Relaxed surfaces of NiZn2 (C2/m)

Miller indices refer to the conventional cell with roughly a = 7.6 Å, b = 6.8 Å, c = 6.0 Å, beta = 108.4°. A slab's termination, or an adsorbate's site, needn't be the most stable one. Unless it was free, the lattice is the bulk crystal's, which may come from another functional.

A (110) slab with O added as an adsorbate (8 Ni, 1 O and 16 Zn atoms), relaxed in RPBE with the first 15 atoms held:
25
Lattice="5.2326 0 0 -1.3855 6.0047 0 0 0 23.3065" pbc="T T F"
Zn 4.859 0.05 5.73
Zn 2.29 0.023 5.916
Zn 1.023 2.215 6.643
Ni 3.564 2.06 6.693
Zn -0.521 4.219 7.215
Ni 2.114 4.364 7.413
Zn 4.64 0.518 8.314
Ni 2.004 0.411 8.424
Zn 3.12 2.661 9.023
Ni 0.546 2.633 9.188
Zn -0.682 4.794 9.873
Zn 1.903 4.828 9.931
Zn 1.944 1.176 10.876
Zn 4.529 1.211 10.934
Ni 3.301 3.372 11.618
Zn 0.744 3.33 11.713
Ni 1.867 5.563 12.424
Zn -0.786 5.504 12.555
Ni 1.799 1.666 13.464
Zn 4.39 1.821 13.459
Ni 0.425 3.908 13.992
Zn 2.954 3.773 14.352
Zn 2.998 0.067 14.944
Zn 0.57 0.348 15.176
O 3.072 5.166 15.835

A (110) slab with O added as an adsorbate (8 Ni, 1 O and 16 Zn atoms), relaxed in RPBE with the first 15 atoms held:
25
Lattice="5.2326 0 0 -1.3855 6.0047 0 0 0 23.3065" pbc="T T F"
Zn 4.859 0.05 5.73
Zn 2.29 0.023 5.916
Zn 1.023 2.215 6.643
Ni 3.564 2.06 6.693
Zn -0.521 4.219 7.215
Ni 2.114 4.364 7.413
Zn 4.64 0.518 8.314
Ni 2.004 0.411 8.424
Zn 3.12 2.661 9.023
Ni 0.546 2.633 9.188
Zn -0.682 4.794 9.873
Zn 1.903 4.828 9.931
Zn 1.944 1.176 10.876
Zn 4.529 1.211 10.934
Ni 3.301 3.372 11.618
Zn 0.693 3.392 11.834
Ni 1.838 5.622 12.429
Zn -0.78 5.492 12.613
Ni 1.694 1.677 13.342
Zn 4.301 1.792 13.526
Zn 2.758 3.812 14.034
Ni 0.244 3.853 14.309
Zn 2.99 0.083 14.955
Zn 0.324 0.47 15.235
O 0.154 5.08 15.793

A (110) slab with CO added as an adsorbate (1 C, 8 Ni, 1 O and 16 Zn atoms), relaxed in RPBE with the first 15 atoms held:
26
Lattice="5.2326 0 0 -1.3855 6.0047 0 0 0 23.3065" pbc="T T F"
Zn 4.859 0.05 5.73
Zn 2.29 0.023 5.916
Zn 1.023 2.215 6.643
Ni 3.564 2.06 6.693
Zn -0.521 4.219 7.215
Ni 2.114 4.364 7.413
Zn 4.64 0.518 8.314
Ni 2.004 0.411 8.424
Zn 3.12 2.661 9.023
Ni 0.546 2.633 9.188
Zn -0.682 4.794 9.873
Zn 1.903 4.828 9.931
Zn 1.944 1.176 10.876
Zn 4.529 1.211 10.934
Ni 3.301 3.372 11.618
Zn 0.719 3.317 11.798
Ni 1.786 5.571 12.382
Zn -0.794 5.505 12.535
Zn 4.19 1.663 13.518
Ni 1.568 1.63 13.781
Zn 2.869 3.798 14.054
Ni 0.284 3.782 14.203
Zn 1.535 5.852 14.918
Zn -1.066 5.694 15.194
C 0.988 2.519 15.394
O 1.03 2.356 16.574

A (110) slab with CO added as an adsorbate (1 C, 8 Ni, 1 O and 16 Zn atoms), relaxed in RPBE with the first 15 atoms held:
26
Lattice="5.2326 0 0 -1.3855 6.0047 0 0 0 23.3065" pbc="T T F"
Zn 4.859 0.05 5.73
Zn 2.29 0.023 5.916
Zn 1.023 2.215 6.643
Ni 3.564 2.06 6.693
Zn -0.521 4.219 7.215
Ni 2.114 4.364 7.413
Zn 4.64 0.518 8.314
Ni 2.004 0.411 8.424
Zn 3.12 2.661 9.023
Ni 0.546 2.633 9.188
Zn -0.682 4.794 9.873
Zn 1.903 4.828 9.931
Zn 1.944 1.176 10.876
Zn 4.529 1.211 10.934
Ni 3.301 3.372 11.618
Zn 0.744 3.36 11.871
Ni 1.855 5.592 12.402
Zn -0.752 5.477 12.517
Ni 1.854 1.64 13.385
Zn 4.47 1.868 13.528
Zn 2.922 3.86 14.1
Ni 0.427 4.015 14.363
Zn 3.146 0.117 14.901
Zn 0.512 0.143 15.043
C 0.383 3.601 16.084
O 0.358 3.31 17.21

A (110) slab (8 Ni and 16 Zn atoms), relaxed in RPBE with the first 15 atoms held:
24
Lattice="5.2326 0 0 -1.3855 6.0047 0 0 0 23.3065" pbc="T T F"
Zn 4.859 0.05 5.73
Zn 2.29 0.023 5.916
Zn 1.023 2.215 6.643
Ni 3.564 2.06 6.693
Zn -0.521 4.219 7.215
Ni 2.114 4.364 7.413
Zn 4.64 0.518 8.314
Ni 2.004 0.411 8.424
Zn 3.12 2.661 9.023
Ni 0.546 2.633 9.188
Zn -0.682 4.794 9.873
Zn 1.903 4.828 9.931
Zn 1.944 1.176 10.876
Zn 4.529 1.211 10.934
Ni 3.301 3.372 11.618
Zn 0.727 3.345 11.785
Ni 1.854 5.593 12.383
Zn -0.779 5.494 12.505
Ni 1.759 1.657 13.391
Zn 4.389 1.794 13.595
Ni 0.313 3.951 14.115
Zn 2.848 3.805 14.153
Zn 1.579 5.995 14.881
Zn -0.991 5.961 15.087
